Relaxed structures from a DFT study of ClF3 adsorbed on hydroxylated anatase TiO2(001), with 4.7 terminal OH per nm²

They can include metastable forms and reference structures, such as a clean host or a free molecule. Learned potentials proposed many of the starting structures, and made any amorphous part.

A slab (ClF3H12O78Ti36), relaxed in r2SCAN+rVV10 with the first 63 atoms held:
130
Lattice="11.3252 0 0 0 11.3252 0 0 0 33" pbc="T T F"
H 8.209 0.358 5
H 1.219 0.565 5.51
H 5.074 3.08 5.616
O 7.602 0.597 5.709
H 11.316 2.146 5.725
O 0.296 0.587 5.818
O 3.492 0.589 5.821
H 3.692 1.567 5.768
H 7.426 2.144 5.76
O 11.254 3.138 5.788
O 4.137 3.077 5.883
O 7.269 3.125 5.881
O 0.017 5.879 6.621
O 3.733 5.895 6.627
O 7.56 5.909 6.598
O 11.28 9.149 6.622
O 3.805 9.166 6.598
O 7.571 9.197 6.658
Ti 11.31 4.165 7.205
Ti 3.755 10.856 7.22
Ti 7.536 10.867 7.233
Ti 3.772 4.221 7.28
Ti 7.527 4.213 7.252
Ti 11.322 10.812 7.269
Ti -0.001 7.499 7.414
Ti 3.772 7.538 7.405
Ti 7.549 7.511 7.417
O 9.453 11.131 7.65
O 5.666 11.151 7.643
O 1.909 3.917 7.657
O 9.411 4.004 7.693
O 5.644 4.198 7.778
O 5.663 7.532 7.775
O 9.434 7.519 7.785
O 1.884 7.566 7.78
O 1.871 10.9 7.752
O 3.765 3.738 9.233
O 7.541 3.722 9.218
O 11.323 3.737 9.187
O 7.551 11.246 9.197
O 11.315 11.25 9.237
O 3.781 11.277 9.204
O 3.774 7.502 9.328
O 7.546 7.479 9.333
O 11.324 7.494 9.337
Ti 1.874 3.714 9.639
Ti 9.431 3.734 9.633
Ti 5.655 11.305 9.639
Ti 9.438 11.298 9.65
Ti 5.659 3.75 9.663
Ti 1.887 7.501 9.727
Ti 5.658 7.518 9.728
Ti 9.437 7.51 9.728
Ti 1.89 11.271 9.658
O 1.877 1.839 10.058
O 5.665 1.846 10.059
O 9.434 1.844 10.06
O 1.883 5.615 10.093
O 5.657 5.631 10.125
O 9.435 5.617 10.103
O 1.894 9.389 10.119
O 5.66 9.404 10.093
O 9.427 9.398 10.096
O 5.658 11.285 11.603
O 9.434 11.298 11.639
O 1.864 3.719 11.672
O 5.659 3.724 11.695
O 9.448 3.726 11.678
O 1.893 7.504 11.69
O 5.655 7.519 11.694
O 9.422 7.514 11.68
O 1.895 11.294 11.652
Ti 1.893 9.41 12.038
Ti 5.66 9.41 12.032
Ti 9.427 9.417 12.028
Ti 5.667 1.831 12.076
Ti 1.898 1.853 12.11
Ti 9.434 1.869 12.095
Ti 1.879 5.598 12.113
Ti 5.656 5.595 12.127
Ti 9.421 5.606 12.111
O 3.776 9.419 12.436
O 7.545 9.41 12.429
O 11.323 9.402 12.418
O 3.774 1.841 12.526
O 7.563 1.826 12.506
O 11.318 5.626 12.53
O 11.321 1.797 12.554
O 3.76 5.612 12.551
O 7.537 5.606 12.561
O 5.684 1.406 13.96
O 9.441 5.924 14.04
O 1.882 9.443 13.984
O 9.44 9.414 13.974
O 5.659 9.45 13.987
O 1.898 1.69 14.086
O 9.422 1.746 14.096
O 1.868 5.872 14.074
O 5.636 5.851 14.086
Ti 11.323 9.433 14.328
Ti 3.774 9.425 14.357
Ti 7.547 9.404 14.355
Ti 3.806 1.4 14.5
Ti 7.551 1.393 14.484
Ti 0.001 1.452 14.507
Ti 3.767 6.08 14.52
Ti 7.544 6.073 14.548
Ti 11.3 6.119 14.49
O 0.024 7.795 15.116
O 3.748 7.765 15.117
O 7.535 7.786 15.146
O 7.607 11.057 15.136
O 11.31 11.104 15.087
O 3.743 11.05 15.162
O 4.133 2.478 15.871
O 7.166 2.505 15.89
H 4.032 3.48 15.915
O 11.215 5.029 15.942
O 11.323 2.513 16.02
H 11.133 3.506 15.962
H 7.519 4.052 16.029
O 3.717 4.981 15.971
O 7.608 5.041 15.955
H 6.231 2.474 16.169
H 3.002 4.941 16.646
H 0.561 5.055 16.664
F 1.443 0.819 17.543
Cl 1.553 2.49 17.575
F 1.74 4.435 17.624
F 2.711 2.426 18.747

A slab (ClF3H12O78Ti36), relaxed in r2SCAN+rVV10 with the first 63 atoms held:
130
Lattice="11.3252 0 0 0 11.3252 0 0 0 33" pbc="T T F"
H 8.209 0.358 5
H 1.219 0.565 5.51
H 5.074 3.08 5.616
O 7.602 0.597 5.709
H 11.316 2.146 5.725
O 0.296 0.587 5.818
O 3.492 0.589 5.821
H 3.692 1.567 5.768
H 7.426 2.144 5.76
O 11.254 3.138 5.788
O 4.137 3.077 5.883
O 7.269 3.125 5.881
O 0.017 5.879 6.621
O 3.733 5.895 6.627
O 7.56 5.909 6.598
O 11.28 9.149 6.622
O 3.805 9.166 6.598
O 7.571 9.197 6.658
Ti 11.31 4.165 7.205
Ti 3.755 10.856 7.22
Ti 7.536 10.867 7.233
Ti 3.772 4.221 7.28
Ti 7.527 4.213 7.252
Ti 11.322 10.812 7.269
Ti -0.001 7.499 7.414
Ti 3.772 7.538 7.405
Ti 7.549 7.511 7.417
O 9.453 11.131 7.65
O 5.666 11.151 7.643
O 1.909 3.917 7.657
O 9.411 4.004 7.693
O 5.644 4.198 7.778
O 5.663 7.532 7.775
O 9.434 7.519 7.785
O 1.884 7.566 7.78
O 1.871 10.9 7.752
O 3.765 3.738 9.233
O 7.541 3.722 9.218
O 11.323 3.737 9.187
O 7.551 11.246 9.197
O 11.315 11.25 9.237
O 3.781 11.277 9.204
O 3.774 7.502 9.328
O 7.546 7.479 9.333
O 11.324 7.494 9.337
Ti 1.874 3.714 9.639
Ti 9.431 3.734 9.633
Ti 5.655 11.305 9.639
Ti 9.438 11.298 9.65
Ti 5.659 3.75 9.663
Ti 1.887 7.501 9.727
Ti 5.658 7.518 9.728
Ti 9.437 7.51 9.728
Ti 1.89 11.271 9.658
O 1.877 1.839 10.058
O 5.665 1.846 10.059
O 9.434 1.844 10.06
O 1.883 5.615 10.093
O 5.657 5.631 10.125
O 9.435 5.617 10.103
O 1.894 9.389 10.119
O 5.66 9.404 10.093
O 9.427 9.398 10.096
O 5.655 11.28 11.605
O 1.933 3.734 11.651
O 5.664 3.727 11.695
O 9.358 3.74 11.658
O 1.903 7.495 11.681
O 5.65 7.525 11.699
O 9.423 7.503 11.678
O 1.837 11.291 11.671
O 9.47 11.293 11.657
Ti 5.663 9.415 12.043
Ti 9.481 9.415 12.048
Ti 5.649 1.822 12.081
Ti 1.853 1.863 12.101
Ti 9.442 1.875 12.094
Ti 1.956 5.601 12.08
Ti 5.66 5.589 12.112
Ti 9.357 5.606 12.083
Ti 1.837 9.408 12.054
O 11.321 9.341 12.444
O 7.564 9.422 12.449
O 3.76 9.456 12.446
O 3.763 1.819 12.509
O 7.539 1.785 12.492
O 11.304 1.954 12.466
O 11.323 5.547 12.487
O 3.789 5.637 12.537
O 7.525 5.651 12.551
O 5.658 1.448 13.98
O 1.893 5.821 14.039
O 9.438 5.825 14.036
O 1.856 9.277 14.013
O 9.474 9.274 14.027
O 5.659 9.454 14.001
O 1.882 1.829 14.062
O 9.387 1.87 14.081
O 5.645 5.76 14.105
Ti 11.311 5.652 14.337
Ti 3.76 9.44 14.335
Ti 7.562 9.393 14.347
Ti 7.547 1.417 14.457
Ti 3.765 1.457 14.48
Ti 11.31 1.727 14.544
Ti 3.793 6.068 14.541
Ti 11.323 9.489 14.472
O 11.257 11.253 14.523
Ti 7.537 6.048 14.568
O 11.261 3.861 14.927
O 3.801 7.738 15.089
O 7.508 7.753 15.139
O 3.662 11.076 15.094
O 7.657 11.063 15.083
O 11.231 7.437 15.154
O 4.037 2.542 15.861
O 7.155 2.526 15.878
H 11.282 3.73 15.891
H 3.851 3.501 16.05
O 7.637 5.049 16.006
H 6.21 2.53 16.116
H 7.539 4.056 16.052
O 3.678 5.098 16.099
F 0.429 9.54 16.346
O 0.03 1.844 16.379
F 0.722 5.702 16.482
Cl 0.863 7.433 16.646
H 0.097 1.065 16.939
H 3.343 5.508 16.91
F 1.902 6.997 18.038

A slab (ClF3H12O78Ti36), relaxed in r2SCAN+rVV10 with the first 63 atoms held:
130
Lattice="11.3252 0 0 0 11.3252 0 0 0 33" pbc="T T F"
H 8.209 0.358 5
H 1.219 0.565 5.51
H 5.074 3.08 5.616
O 7.602 0.597 5.709
H 11.316 2.146 5.725
O 0.296 0.587 5.818
O 3.492 0.589 5.821
H 3.692 1.567 5.768
H 7.426 2.144 5.76
O 11.254 3.138 5.788
O 4.137 3.077 5.883
O 7.269 3.125 5.881
O 0.017 5.879 6.621
O 3.733 5.895 6.627
O 7.56 5.909 6.598
O 11.28 9.149 6.622
O 3.805 9.166 6.598
O 7.571 9.197 6.658
Ti 11.31 4.165 7.205
Ti 3.755 10.856 7.22
Ti 7.536 10.867 7.233
Ti 3.772 4.221 7.28
Ti 7.527 4.213 7.252
Ti 11.322 10.812 7.269
Ti -0.001 7.499 7.414
Ti 3.772 7.538 7.405
Ti 7.549 7.511 7.417
O 9.453 11.131 7.65
O 5.666 11.151 7.643
O 1.909 3.917 7.657
O 9.411 4.004 7.693
O 5.644 4.198 7.778
O 5.663 7.532 7.775
O 9.434 7.519 7.785
O 1.884 7.566 7.78
O 1.871 10.9 7.752
O 3.765 3.738 9.233
O 7.541 3.722 9.218
O 11.323 3.737 9.187
O 7.551 11.246 9.197
O 11.315 11.25 9.237
O 3.781 11.277 9.204
O 3.774 7.502 9.328
O 7.546 7.479 9.333
O 11.324 7.494 9.337
Ti 1.874 3.714 9.639
Ti 9.431 3.734 9.633
Ti 5.655 11.305 9.639
Ti 9.438 11.298 9.65
Ti 5.659 3.75 9.663
Ti 1.887 7.501 9.727
Ti 5.658 7.518 9.728
Ti 9.437 7.51 9.728
Ti 1.89 11.271 9.658
O 1.877 1.839 10.058
O 5.665 1.846 10.059
O 9.434 1.844 10.06
O 1.883 5.615 10.093
O 5.657 5.631 10.125
O 9.435 5.617 10.103
O 1.894 9.389 10.119
O 5.66 9.404 10.093
O 9.427 9.398 10.096
O 5.64 11.283 11.596
O 9.439 11.297 11.637
O 1.868 3.725 11.672
O 5.678 3.723 11.693
O 9.431 3.726 11.68
O 1.893 7.514 11.666
O 5.663 7.516 11.701
O 9.437 7.507 11.691
O 1.886 11.296 11.658
Ti 1.886 9.415 12.043
Ti 5.655 9.406 12.033
Ti 9.437 9.414 12.031
Ti 5.645 1.82 12.074
Ti 1.875 1.862 12.108
Ti 9.43 1.861 12.101
Ti 1.894 5.615 12.091
Ti 5.672 5.582 12.122
Ti 9.452 5.597 12.128
O 3.772 9.42 12.441
O 7.545 9.429 12.424
O 11.324 9.4 12.431
O 7.543 1.82 12.508
O 3.756 1.86 12.528
O 0.006 5.608 12.541
O 3.792 5.611 12.527
O 11.309 1.82 12.551
O 7.554 5.638 12.578
O 5.653 1.341 13.942
O 1.914 6.072 13.97
O 1.881 9.393 13.995
O 9.432 9.402 13.973
O 5.663 9.452 13.983
O 1.878 1.693 14.093
O 9.399 1.681 14.09
O 5.651 5.74 14.126
O 9.463 5.811 14.096
Ti 7.547 9.398 14.342
Ti 3.772 9.419 14.364
Ti 11.32 9.405 14.353
Ti 3.782 1.399 14.498
Ti 7.522 1.37 14.461
Ti 11.316 1.436 14.529
Ti 7.564 6.033 14.539
Ti 0.037 6.094 14.511
Ti 3.78 6.088 14.487
O 7.537 7.728 15.087
O 3.832 7.762 15.124
O 11.299 7.782 15.15
O 7.591 11.035 15.138
O 11.296 11.078 15.107
O 3.721 11.045 15.164
O 4.136 2.51 15.842
O 7.062 2.538 15.803
H 3.858 3.469 15.939
H 0.265 4.03 15.93
O 0.384 5.029 15.888
O 3.392 4.958 15.886
H 6.106 2.522 16.024
O 11.256 2.531 15.974
H 7.444 3.994 16.002
O 7.618 4.992 16.03
H 2.455 4.98 16.161
H 10.52 2.623 16.629
F 9.369 3.231 17.617
Cl 9.192 5.07 17.66
F 9.059 6.771 17.705
F 10.351 5.112 18.823
